Relaxed structures: I-43d Bi4Ge3O12(100) on Fm-3m CaTe(100)

1 cell of Bi4Ge3O12(100) on 5 of CaTe(100), with [001] along [01-3]; the film is strained by −3.9% and −3.9% in the plane and +2.4% along its normal. The learned potential PET-MAD placed the film on the substrate, for up to three pairs of terminations. DFT then relaxed up to 6 Å on each side of the interface, with the rest of the substrate held and the rest of the film rigid, and the same atoms of each slab alone.

The interface (28 Bi, 30 Ca, 21 Ge, 84 O and 30 Te atoms), relaxed in r2SCAN+rVV10:
193
Lattice="4.497 8.994 0 -8.994 4.497 0 0 0 51.2" pbc="T T F"
Te -8.991 4.496 6.621
Te -4.494 4.496 6.621
Te 0.003 4.496 6.621
Te -4.494 8.993 6.621
Te 0.003 8.993 6.621
Ca -2.244 2.248 6.785
Ca -6.741 6.745 6.785
Ca -2.244 6.745 6.785
Ca 2.253 6.745 6.785
Ca -2.244 11.242 6.785
Ca -8.987 4.5 9.826
Ca -4.49 4.5 9.826
Ca 0.007 4.5 9.826
Ca -4.49 8.997 9.826
Ca 0.007 8.997 9.826
Te -2.246 2.25 9.878
Te -6.743 6.747 9.878
Te -2.246 6.747 9.878
Te 2.251 6.747 9.878
Te -2.246 11.244 9.878
Te 0 0 13.031
Ca -2.248 2.248 13.031
Te -4.497 4.497 13.031
Te 0 4.497 13.031
Ca -6.745 6.745 13.031
Ca -2.248 6.745 13.031
Ca 2.248 6.745 13.031
Te -4.497 8.994 13.031
Te 0 8.994 13.031
Ca -2.248 11.242 13.031
Ca 0 0 16.211
Te -2.248 2.248 16.211
Ca -4.497 4.497 16.211
Ca 0 4.497 16.211
Te -6.745 6.745 16.211
Te -2.248 6.745 16.211
Te 2.248 6.745 16.211
Ca -4.497 8.994 16.211
Ca 0 8.994 16.211
Te -2.248 11.242 16.211
Ca -2.217 6.718 19.275
Te -4.493 8.951 19.271
Ca -2.188 11.197 19.305
Ca -2.249 2.206 19.363
Ca -6.766 6.72 19.37
Te 0.044 8.959 19.396
Te -4.512 13.454 19.401
Te -4.442 4.479 19.522
Te -0.032 4.464 19.511
Ca 2.208 6.712 19.482
Ca -4.451 8.921 22.295
Te -2.238 10.986 22.332
Te -1.57 7.017 22.449
Te -6.735 6.794 22.473
Ca -4.344 13.397 22.57
Te 2.401 6.674 22.839
Ca -4.889 4.307 22.868
Te -2.092 2.311 23.104
Ca 0.176 4.494 23.108
Ca 0.15 9.224 23.806
O -4.029 5.584 24.397
Ge -2.967 6.966 24.523
O -3.93 8.464 24.594
O -8.514 4.77 24.764
O -5.779 3.796 24.974
O 0.5 4.41 25.511
Bi -6.197 8.728 25.456
Bi -3.301 10.628 25.521
O -1.246 9.39 25.637
Ge -7.06 4.674 25.746
Bi -1.23 1.46 25.857
O 1.332 9.552 25.871
O -2.386 6.401 26.088
O -5.44 10.599 26.106
Bi -3.879 4.614 26.428
O -1.915 3.57 26.54
O -6.538 6.113 26.613
Ge -0.108 9.789 26.911
O -3.113 12.463 26.948
Ge -0.358 4.304 27.047
O -5.924 8.542 27.643
O -3.174 9.77 27.583
O -0.354 11.277 27.786
O -0.271 5.778 27.963
Bi 1.872 7.133 28.043
Bi -1.938 7.291 28.133
O 0.22 3.042 28.159
O 0.067 8.551 28.151
O 2.864 8.985 28.42
O -3.011 5.365 28.509
Ge -4.605 9.337 28.5
Bi -6.822 6.707 28.765
O -5.49 4.595 28.941
Bi -2.341 11.914 28.865
O -8.009 4.935 29.198
O -5.339 10.668 29.375
O -3.915 8.087 29.511
Ge -4.012 4.851 29.837
Ge 3.868 9.305 29.811
O 1.379 7.226 30.206
O -1.567 6.853 30.309
O -1.413 1.667 30.598
O -3.242 3.484 30.606
Bi -0.831 3.767 30.7
Bi 0.677 10.377 30.703
O 1.081 2.812 31.157
O -4.34 5.916 31.166
Ge -0.078 7.07 31.161
O -1.234 11.333 31.161
O -4.813 12.728 31.166
Bi -3.383 7.825 31.624
Bi -5.765 10.815 31.623
O -5.482 8.407 31.725
O -3.666 10.234 31.719
O 0.068 5.612 32.115
O -0.225 8.528 32.115
Ge -6.836 7.634 32.5
Ge -2.314 11.005 32.501
O -1.11 3.382 32.878
O 0.963 10.757 32.877
O -7.034 3.542 33.298
O -6.615 6.101 33.294
Bi -4.918 4.757 33.386
Bi -8.732 4.885 33.388
Ge -2.325 2.575 33.841
O -3.914 6.634 33.824
O -5.236 11.999 33.826
O 1.736 4.165 33.855
O -1.893 9.977 33.856
Bi -0.143 5.163 34.296
Bi -0.013 8.977 34.295
O 1.2 6.861 34.389
O -1.357 7.281 34.386
O -1.518 1.363 34.805
O -3.136 3.788 34.802
Ge -2.889 7.058 35.18
Ge 2.732 7.084 35.183
O -8.284 4.672 35.568
O -5.367 4.97 35.565
O -3.662 8.412 35.956
O -5.49 10.229 35.964
Bi -6.069 8.128 36.06
Bi -3.08 10.512 36.058
O 1.014 4.588 36.519
Ge -6.824 4.822 36.519
O -2.564 5.982 36.524
O 2.406 8.165 36.523
O -1.168 9.557 36.515
Bi -1.135 1.08 36.981
Bi -3.517 4.069 36.98
O -3.234 1.661 37.083
O -1.417 3.489 37.076
O -6.677 3.364 37.473
O -6.971 6.279 37.473
Ge -0.071 4.306 37.844
Ge -0.105 9.911 37.848
O -5.834 8.527 38.225
O -3.341 10.101 38.262
O -0.261 5.871 38.576
Bi -2.046 7.152 38.747
O 0.052 8.479 38.833
Bi 1.794 7.163 38.933
O -2.99 5.22 39.083
Ge -4.604 9.321 39.181
O -0.444 10.985 39.214
O 0.354 3.343 39.262
O 2.679 9.174 39.43
O -5.533 4.608 39.492
O -8.126 5.054 39.647
Bi -6.697 6.708 39.603
Bi -2.473 11.986 39.711
O -3.894 7.978 40.054
O -5.389 10.609 40.075
Ge -4.068 4.821 40.429
Ge -0.562 0.457 40.678
O -1.658 6.671 40.829
O -3.098 3.518 41.122
O 1.284 7.239 41.073
Bi 0.664 10.355 41.057
Bi -0.897 4.05 41.189
O -0.976 1.904 41.565
O -4.706 5.825 41.662
O -4.647 12.651 41.717
O -1.066 11.362 41.817
Ge -0.306 7.094 41.887
O -5.845 8.539 41.983
O -3.439 10.028 41.975
Bi -5.605 10.73 42.25
Bi -3.972 7.733 42.255
O -0.69 8.806 42.298
O -0.216 5.636 42.813
Ge -1.921 10.235 42.919
O -2.059 10.222 44.554

The strained slab of I-43d Bi4Ge3O12(100) alone (28 Bi, 21 Ge and 84 O atoms), relaxed in r2SCAN+rVV10:
133
Lattice="4.497 8.994 0 -8.994 4.497 0 0 0 34.56" pbc="T T F"
O -3.765 6.932 6.617
Ge -3.711 6.608 8.225
O -8.287 4.897 8.325
O -5.103 5.313 8.769
Bi -6.184 8.661 8.886
Bi -3.173 10.219 8.883
Ge -6.807 4.96 9.224
O -5.36 10.527 9.192
O -2.551 5.718 9.265
O -3.903 8.076 9.266
O -1.224 9.316 9.381
O 0.899 4.898 9.465
O 1.536 10.072 9.564
Bi -0.831 1.077 9.969
O -1.398 3.287 9.987
O -6.694 3.364 10.033
Bi -3.532 4.001 10.045
O -7.164 6.335 10.274
Ge 0.066 9.708 10.439
Ge -0.09 4.239 10.699
O -3.268 10.021 11.049
O -5.976 8.6 11.1
Bi -1.91 7.141 11.414
Bi 1.818 6.855 11.511
O 0.15 8.283 11.486
O -0.298 5.678 11.68
O -0.214 10.977 11.673
O -2.908 5.098 11.892
O 2.923 8.792 11.858
Ge -4.579 9.26 11.933
O 0.299 3.105 12.002
Bi -2.23 11.849 12.175
O -5.416 4.6 12.271
Bi -6.744 6.697 12.369
O -8.039 4.919 12.49
O -3.817 7.977 12.84
O -5.333 10.52 12.886
Ge -3.987 4.755 13.258
Ge 3.907 9.217 13.263
O -1.552 6.93 13.646
O 1.404 7.117 13.65
O -1.407 1.574 14.02
O -3.236 3.392 14.028
Bi -0.826 3.674 14.122
Bi 0.683 10.284 14.124
O 1.086 2.719 14.579
O -4.334 5.824 14.587
Ge -0.072 6.978 14.583
O -1.228 11.241 14.583
O -4.807 12.635 14.588
Bi -3.377 7.733 15.045
Bi -5.759 10.722 15.044
O -5.476 8.314 15.146
O -3.66 10.142 15.14
O 0.074 5.52 15.536
O -0.219 8.435 15.537
Ge -6.83 7.541 15.922
Ge -2.308 10.913 15.923
O -1.104 3.289 16.3
O 0.969 10.664 16.299
O -6.609 6.008 16.715
O -2.531 12.443 16.72
Bi -4.912 4.664 16.807
Bi -8.726 4.792 16.81
O -3.908 6.542 17.245
O -5.23 11.907 17.247
Ge -2.319 2.483 17.262
O 1.742 4.072 17.276
O -1.887 9.885 17.278
Bi -0.137 5.071 17.717
Bi -0.007 8.885 17.716
O 1.206 6.768 17.81
O -1.351 7.189 17.807
O -1.512 1.27 18.227
O -3.13 3.695 18.223
Ge -2.883 6.966 18.602
Ge 2.738 6.991 18.605
O -8.278 4.58 18.989
O -5.361 4.878 18.986
O -3.656 8.32 19.378
O -5.485 10.137 19.385
Bi -6.063 8.036 19.482
Bi -3.074 10.42 19.479
O 1.02 4.495 19.94
Ge -6.818 4.729 19.941
O -2.558 5.89 19.945
O 2.412 8.072 19.945
O -1.162 9.465 19.936
Bi -1.129 0.987 20.403
Bi -3.511 3.977 20.402
O -1.411 3.396 20.498
O 1.269 10.563 20.504
O -6.965 6.187 20.894
O -2.174 12.265 20.894
Ge -0.065 4.214 21.265
Ge -0.099 9.818 21.27
O -5.828 8.435 21.646
O -3.335 10.009 21.683
O -0.255 5.779 21.997
Bi -2.04 7.059 22.169
O 0.058 8.387 22.255
Bi 1.8 7.071 22.354
O -2.984 5.128 22.505
Ge -4.598 9.229 22.603
O -0.438 10.893 22.636
O 0.36 3.25 22.683
O -5.527 4.516 22.913
O 2.685 9.082 22.851
Bi -6.691 6.616 23.025
O -8.12 4.962 23.068
Bi -2.467 11.894 23.132
O -3.888 7.885 23.475
O -5.383 10.516 23.497
Ge -4.062 4.728 23.851
Ge -0.556 0.364 24.1
O -1.652 6.578 24.25
O -3.092 3.425 24.544
O 1.29 7.147 24.495
Bi 0.669 10.263 24.478
Bi -0.891 3.957 24.61
O -0.97 1.811 24.987
O -4.7 5.733 25.083
O -4.641 12.558 25.139
O -1.06 11.27 25.238
Ge -0.3 7.001 25.308
O -5.839 8.446 25.405
O -3.433 9.935 25.396
Bi -3.966 7.641 25.677
O -0.684 8.714 25.72
Bi -5.599 10.638 25.671
O -0.21 5.544 26.234
Ge -1.915 10.143 26.34
O -2.053 10.13 27.976
